Relaxed crystal structures

Pr (P63/mmc), relaxed in r2SCAN:
{"group": "P6_3/mmc", "cell": {"a": 3.75, "c": 12.011}, "sites": [["Pr", "2a", 0, 0, 0], ["Pr", "2c", "1/3", "2/3", 0.25]]}

Pr2Pt2In (P4/mbm), relaxed in PBEsol:
{"group": "P4/mbm", "cell": {"a": 7.779, "c": 3.879}, "sites": [["Pr", "4g", 0.1732, 0.6732, 0], ["Pt", "4h", 0.3719, 0.8719, 0.5], ["In", "2b", 0, 0, 0.5]]}

Pr3AsSe2 (Immm), relaxed in r2SCAN:
{"group": "Immm", "cell": {"a": 4.273, "b": 6.042, "c": 12.876}, "sites": [["Pr", "2a", 0, 0, 0], ["Pr", "4i", 0, 0, 0.3406], ["As", "2d", 0.5, 0, 0.5], ["Se", "4j", 0.5, 0, 0.1681]]}

Pr3AsSe2 (P-3m1), relaxed in r2SCAN:
{"group": "P-3m1", "cell": {"a": 4.285, "c": 10.456}, "sites": [["As", "1a", 0, 0, 0], ["Pr", "2d", "1/3", "2/3", 0.1603], ["Pr", "1b", 0, 0, 0.5], ["Se", "2d", "1/3", "2/3", 0.6655]]}

Pr3Hg8 (R-3m), relaxed in r2SCAN:
{"group": "R-3m", "cell": {"a": 5.004, "c": 38.371}, "sites": [["Pr", "3a", 0, 0, 0], ["Pr", "6c", 0, 0, 0.4508], ["Hg", "6c", 0, 0, 0.0842], ["Hg", "6c", 0, 0, 0.1636], ["Hg", "6c", 0, 0, 0.2748], ["Hg", "6c", 0, 0, 0.365]]}

CaPr2Sn2 (P4/mbm), relaxed in r2SCAN:
{"group": "P4/mbm", "cell": {"a": 8.219, "c": 4.678}, "sites": [["Ca", "2a", 0, 0, 0], ["Pr", "4h", 0.1758, 0.6758, 0.5], ["Sn", "4g", 0.3761, 0.8761, 0]]}

LiPrTe (P4/nmm), relaxed in r2SCAN:
{"group": "P4/nmm", "origin": 2, "cell": {"a": 4.329, "c": 8.203}, "sites": [["Li", "2a", 0.75, 0.25, 0], ["Pr", "2c", 0.25, 0.25, 0.3697], ["Te", "2c", 0.25, 0.25, 0.7771]]}
